Relaxed structures: P21/c Ca3WO6(010) on F-43m BP(110)

1 cell of Ca3WO6(010) on 3 of BP(110), with [100] along [1-1-2]; the film is strained by +0.5% and −1.6% in the plane and +0.4% along its normal. The learned potential PET-MAD placed the film on the substrate, for up to three pairs of terminations. DFT then relaxed up to 6 Å on each side of the interface, with the rest of the substrate held and the rest of the film rigid, and the same atoms of each slab alone.

The interface (42 B, 21 Ca, 42 O, 42 P and 7 W atoms), relaxed in r2SCAN+rVV10:
154
Lattice="3.201 4.527 0 -6.4021 4.527 0 0 0 56" pbc="T T F"
P 0 1.087 7.091
P -3.201 5.614 7.091
P 0 5.614 7.091
B -1.599 2.029 7.562
B -4.801 6.556 7.562
B -1.599 6.556 7.562
B 0 0.004 8.81
P -4.801 3.427 8.832
P -1.6 3.427 8.832
P 1.601 3.427 8.832
B -3.201 4.531 8.81
B 0 4.531 8.81
P 0.001 1.128 10.43
B -1.599 2.262 10.443
P -3.2 5.655 10.43
P 0.001 5.655 10.43
B -4.801 6.789 10.443
B -1.6 6.789 10.443
B 0 0 12.036
P -4.802 3.395 12.036
P -1.601 3.395 12.036
P 1.601 3.395 12.036
B -3.201 4.527 12.036
B 0 4.527 12.036
P 0 1.132 13.637
B -1.6 2.264 13.637
B 1.6 2.263 13.637
P -3.201 5.659 13.637
P 0 5.659 13.637
B -1.601 6.79 13.637
B 0 0 15.237
P -4.802 3.395 15.237
P -1.601 3.395 15.237
P 1.601 3.395 15.237
B -3.201 4.527 15.237
B 0 4.527 15.237
P 0 1.132 16.838
B -1.6 2.264 16.838
B 1.6 2.263 16.838
P -3.201 5.659 16.838
P 0 5.659 16.838
B -1.601 6.79 16.838
B 0 0 18.438
P -4.802 3.395 18.438
P -1.601 3.395 18.438
P 1.601 3.395 18.438
B -3.201 4.527 18.438
B 0 4.527 18.438
P 0 1.132 20.039
B -1.6 2.264 20.039
B 1.6 2.263 20.039
P -3.201 5.659 20.039
P 0 5.659 20.039
B -1.601 6.79 20.039
B 0 0 21.639
P -4.802 3.395 21.639
P -1.601 3.395 21.639
P 1.601 3.395 21.639
B -3.201 4.527 21.639
B 0 4.527 21.639
P -0.003 1.137 23.229
B 1.599 2.263 23.238
P -3.201 5.659 23.238
B -1.6 6.787 23.233
B -1.602 2.269 23.257
P 0 5.657 23.256
P 1.601 3.397 24.84
B -3.207 4.53 24.836
P -1.598 7.917 24.833
B -3.199 9.043 24.809
P -1.609 3.401 24.876
B 0 4.525 24.873
P -0.012 1.175 26.404
B -1.62 6.747 26.401
B -4.8 6.772 26.42
B -1.601 2.275 26.498
P -3.208 5.637 26.457
P 0.016 5.642 26.506
B -3.163 8.853 27.652
P -4.776 3.407 28.009
P 1.676 3.357 28.02
B -3.217 4.462 27.959
P -1.655 3.391 28.156
B 0.043 4.559 28.221
O -4.432 7.024 29.349
O 0.123 5.38 29.432
Ca -2.257 5.93 30.109
Ca -5.253 4.84 30.302
O -0.539 1.671 30.509
W -2.238 2.369 30.558
O -4.019 2.951 30.899
Ca 0.819 3.642 30.941
O -1.591 3.939 31.292
O -3.908 5.734 31.872
O 0.713 5.781 32.126
O -3.329 8.353 32.309
O 0.639 2.865 33.089
Ca -4.02 3.601 33.103
Ca -0.778 4.621 33.418
W -3.926 6.889 33.391
Ca -0.729 1.109 33.707
O -2.109 6.397 33.772
O -4.55 5.392 34.431
O -2.287 3.45 34.687
O -3.869 7.965 34.997
O 0.271 5.384 35.283
Ca -2.365 5.677 35.949
O -0.522 1.879 35.984
W -2.349 2.374 36.3
Ca -5.552 4.636 36.302
O -0.976 7.398 36.614
Ca 0.867 3.598 36.654
O -1.768 3.888 37.321
O -4.029 5.828 37.609
O 0.772 5.834 37.912
O -3.369 8.414 38.199
O 0.625 2.872 38.902
Ca -3.934 3.596 38.865
Ca -0.75 4.639 39.217
W -3.951 6.899 39.218
O -2.124 6.405 39.535
Ca -0.762 1.148 39.57
O -4.535 5.385 40.236
O -2.271 3.444 40.524
O -3.869 7.965 40.831
O 0.271 5.384 41.117
O -0.522 1.879 41.818
Ca -2.365 5.677 41.783
W -2.349 2.374 42.134
Ca -5.552 4.636 42.136
O -0.976 7.398 42.447
Ca 0.867 3.598 42.488
O -1.768 3.888 43.154
O -4.029 5.828 43.443
O 0.772 5.834 43.746
O -3.364 8.373 43.983
Ca -4.08 3.647 44.618
O 0.604 2.906 44.776
Ca -0.741 4.717 45.043
W -3.967 6.892 45.095
Ca -0.659 1.071 45.365
O -2.156 6.403 45.443
O -2.336 3.402 46.115
O -4.632 5.395 46.074
O -3.86 8.039 46.589
O 0.121 5.37 47.115
O -0.733 1.635 47.721
W -2.417 2.543 47.691
Ca -2.412 5.841 47.856
Ca 0.766 3.366 48.154
Ca -5.464 4.693 48.212
O -4.087 2.899 48.393
O -1.616 3.779 48.769
O -4.267 6.365 48.883

The strained slab of P21/c Ca3WO6(010) alone (21 Ca, 42 O and 7 W atoms), relaxed in r2SCAN+rVV10:
70
Lattice="3.201 4.527 0 -6.4021 4.527 0 0 0 33.6" pbc="T T F"
O -3.66 7.35 7.153
O 0.077 5.378 7.276
O -0.648 1.77 7.628
Ca -5.671 4.492 7.801
Ca -2.297 5.806 7.844
Ca 0.896 3.34 8.189
W -2.319 2.108 8.33
O -3.995 3.027 8.255
O -1.675 3.807 8.943
O -4.072 5.671 9.428
O 0.799 5.784 9.909
O -3.303 8.326 9.943
O 0.63 2.783 10.588
Ca -4.06 3.591 10.638
W -3.958 6.816 10.926
Ca -0.786 4.467 10.987
O -2.127 6.283 11.234
Ca -0.648 1.005 11.4
O -4.566 5.335 12.027
O -2.322 3.377 12.283
O -3.889 7.878 12.58
O 0.252 5.298 12.866
Ca -2.385 5.591 13.532
O -0.542 1.793 13.567
W -2.369 2.288 13.882
Ca -5.571 4.55 13.885
Ca 0.847 3.511 14.237
O -0.995 7.311 14.196
O -1.787 3.801 14.903
O -4.048 5.742 15.191
O 0.752 5.747 15.494
O -3.389 8.327 15.781
Ca -3.954 3.509 16.448
O 0.606 2.785 16.485
Ca -0.77 4.552 16.8
W -3.97 6.812 16.801
O -2.143 6.318 17.117
Ca -0.782 1.062 17.153
O -4.555 5.298 17.818
O -2.29 3.357 18.106
O -3.889 7.878 18.413
O 0.252 5.298 18.7
O -0.542 1.793 19.401
Ca -2.385 5.591 19.365
W -2.369 2.288 19.716
Ca -5.571 4.55 19.719
O -0.995 7.311 20.03
Ca 0.847 3.511 20.07
O -1.787 3.801 20.737
O -4.048 5.742 21.025
O 0.752 5.747 21.328
O -3.383 8.287 21.565
Ca -4.099 3.56 22.2
O 0.585 2.82 22.358
Ca -0.76 4.63 22.625
W -3.986 6.805 22.677
Ca -0.679 0.984 22.947
O -2.175 6.316 23.025
O -2.355 3.316 23.698
O -4.651 5.308 23.657
O -3.879 7.952 24.172
O 0.102 5.283 24.698
O -0.753 1.549 25.303
W -2.437 2.456 25.274
Ca -2.432 5.755 25.438
Ca 0.746 3.28 25.736
Ca -5.484 4.606 25.794
O -0.905 7.34 25.976
O -1.635 3.692 26.352
O -4.286 6.278 26.466

The interface (42 B, 21 Ca, 42 O, 42 P and 7 W atoms), relaxed in r2SCAN+rVV10:
154
Lattice="3.201 4.527 0 -6.4021 4.527 0 0 0 56" pbc="T T F"
P 0 1.087 6.784
P -3.201 5.614 6.784
P 0 5.614 6.784
B -1.599 2.029 7.254
B -4.801 6.556 7.254
B -1.599 6.556 7.254
B 0 0.004 8.502
P -4.801 3.427 8.525
P -1.6 3.427 8.525
P 1.601 3.427 8.525
B -3.201 4.531 8.502
B 0 4.531 8.502
P 0.001 1.128 10.122
B -1.599 2.262 10.135
P -3.2 5.655 10.122
P 0.001 5.655 10.122
B -4.801 6.789 10.135
B -1.6 6.789 10.135
B 0 0 11.729
P -4.802 3.395 11.729
P -1.601 3.395 11.729
P 1.601 3.395 11.729
B -3.201 4.527 11.729
B 0 4.527 11.729
P 0 1.132 13.329
B -1.6 2.264 13.329
B 1.6 2.263 13.329
P -3.201 5.659 13.329
P 0 5.659 13.329
B -1.601 6.79 13.329
B 0 0 14.93
P -4.802 3.395 14.93
P -1.601 3.395 14.93
P 1.601 3.395 14.93
B -3.201 4.527 14.93
B 0 4.527 14.93
P 0 1.132 16.53
B -1.6 2.264 16.53
B 1.6 2.263 16.53
P -3.201 5.659 16.53
P 0 5.659 16.53
B -1.601 6.79 16.53
B 0 0 18.131
P -4.802 3.395 18.131
P -1.601 3.395 18.131
P 1.601 3.395 18.131
B -3.201 4.527 18.131
B 0 4.527 18.131
P 0 1.132 19.731
B -1.6 2.264 19.731
B 1.6 2.263 19.731
P -3.201 5.659 19.731
P 0 5.659 19.731
B -1.601 6.79 19.731
B 0 0 21.332
P -4.802 3.395 21.332
P -1.601 3.395 21.332
P 1.601 3.395 21.332
B -3.201 4.527 21.332
B 0 4.527 21.332
P 0.007 1.137 22.929
B -1.598 2.264 22.926
P 0.006 5.652 22.936
B -4.792 6.792 22.939
B -1.597 6.782 22.925
P -3.2 5.651 22.954
P -1.594 3.386 24.534
B -6.385 4.527 24.515
B 0.008 4.521 24.538
P -1.598 7.904 24.526
P 1.614 3.4 24.555
B -3.201 4.509 24.568
P -0.003 1.16 26.134
B -1.614 2.263 26.119
B -1.584 6.714 26.085
P -3.206 5.646 26.199
P 0.022 5.621 26.164
B -4.769 6.8 26.162
B -3.26 8.826 27.433
P -1.619 7.886 27.575
B -0.008 4.515 27.725
P -1.561 3.347 27.757
B -3.251 4.476 27.814
P 1.526 3.429 27.909
O -1.571 7.1 28.984
O -3.567 4.984 29.205
Ca -1.33 1.359 29.916
Ca -1.288 4.953 30.095
O -6.058 4.464 30.38
W -4.346 3.779 30.602
Ca -4.16 7.041 30.64
O -2.55 3.125 30.766
O -1.74 6.777 31.46
O 0.604 4.803 31.592
O -4.061 4.962 32
O -0.067 2.244 32.159
Ca -2.508 2.445 32.938
O -4.027 7.755 32.891
W 0.554 3.716 33.182
Ca -2.627 6.059 33.376
O -1.248 4.264 33.56
Ca -5.909 5.006 33.563
O 1.206 5.209 34.24
O -1.046 7.165 34.55
O 0.488 2.646 34.844
O -3.652 5.227 35.13
Ca -1.015 4.934 35.796
O -2.858 8.732 35.831
Ca -1.03 1.448 36.149
W -4.232 3.71 36.147
O -2.405 3.213 36.46
Ca -4.248 7.013 36.501
O -1.613 6.723 37.167
O 0.648 4.783 37.456
O -4.152 4.777 37.758
O -0.012 2.197 38.046
Ca -2.648 2.488 38.712
O -4.006 7.739 38.749
W 0.57 3.712 39.065
Ca -2.631 5.972 39.064
O -1.257 4.206 39.382
Ca -5.819 4.936 39.417
O 1.155 5.226 40.082
O -1.11 7.167 40.371
O 0.488 2.646 40.677
O -3.652 5.227 40.964
Ca -1.015 4.934 41.63
O -2.858 8.732 41.665
Ca -1.03 1.448 41.983
W -4.232 3.71 41.98
O -2.405 3.213 42.294
Ca -4.248 7.013 42.335
O -1.613 6.723 43.001
O 0.648 4.783 43.289
O -4.152 4.777 43.592
O 0.035 2.164 43.947
Ca -2.775 2.524 44.581
O -4.025 7.771 44.607
Ca -2.659 5.976 44.83
W 0.555 3.714 44.893
O -1.293 4.172 45.132
Ca -5.676 4.792 45.32
O 1.006 5.284 45.966
O -1.279 7.21 46.155
O 0.508 2.781 46.63
O -3.629 5.147 46.67
Ca -1.225 5.036 47.266
O -2.938 8.837 47.533
Ca -1.022 1.574 47.656
W -4.229 3.735 47.983
Ca -3.938 6.896 47.979
O -2.41 3.242 48.134
O -1.7 6.728 48.728
O -4.308 5.002 49.237

The strained slab of P21/c Ca3WO6(010) alone (21 Ca, 42 O and 7 W atoms), relaxed in r2SCAN+rVV10:
70
Lattice="3.201 4.527 0 -6.4021 4.527 0 0 0 33.6" pbc="T T F"
O -0.874 7.073 6.637
O -3.467 5.332 7.153
O -5.964 4.295 7.765
W -4.148 3.801 7.905
Ca -1.235 5.165 7.877
Ca -0.956 1.447 8.185
O -2.238 3.232 8.354
Ca -3.952 7.024 8.603
O 0.728 4.756 9.225
O -1.541 6.905 9.205
O -3.901 4.849 9.726
O 0.209 2.255 9.891
Ca -2.692 2.732 10.552
O -3.885 7.87 10.738
W 0.674 3.817 10.969
Ca -2.516 6.078 11.04
O -1.144 4.291 11.257
Ca -5.625 5.019 11.277
O 1.213 5.373 11.897
O -1.014 7.25 12.307
O 0.572 2.749 12.573
O -3.568 5.33 12.859
Ca -0.931 5.037 13.525
O -5.975 4.308 13.56
Ca -0.946 1.55 13.878
W -4.148 3.813 13.876
O -2.321 3.316 14.19
Ca -4.164 7.116 14.23
O -1.529 6.826 14.897
O 0.732 4.886 15.185
O -4.068 4.88 15.488
O 0.072 2.3 15.775
Ca -2.563 2.591 16.441
O -3.922 7.842 16.478
W 0.654 3.815 16.794
Ca -2.547 6.075 16.793
O -1.173 4.309 17.111
Ca -5.735 5.038 17.146
O 1.239 5.329 17.812
O -1.026 7.27 18.1
O 0.572 2.749 18.407
O -3.568 5.33 18.693
O -5.975 4.308 19.394
Ca -0.931 5.037 19.359
Ca -0.946 1.55 19.712
W -4.148 3.813 19.71
O -2.321 3.316 20.024
Ca -4.164 7.116 20.064
O -1.529 6.826 20.73
O 0.732 4.886 21.019
O -4.068 4.88 21.322
O 0.119 2.266 21.676
Ca -2.691 2.627 22.31
O -3.941 7.874 22.336
W 0.639 3.817 22.622
Ca -2.575 6.079 22.56
O -1.208 4.275 22.862
Ca -5.592 4.895 23.049
O 1.09 5.386 23.696
O -1.195 7.313 23.884
O 0.592 2.884 24.359
O -3.545 5.25 24.4
Ca -1.141 5.138 24.996
O -6.055 4.412 25.262
Ca -0.938 1.676 25.386
W -4.145 3.838 25.713
Ca -3.854 6.999 25.708
O -2.326 3.345 25.864
O -1.616 6.83 26.458
O -4.223 5.105 26.967
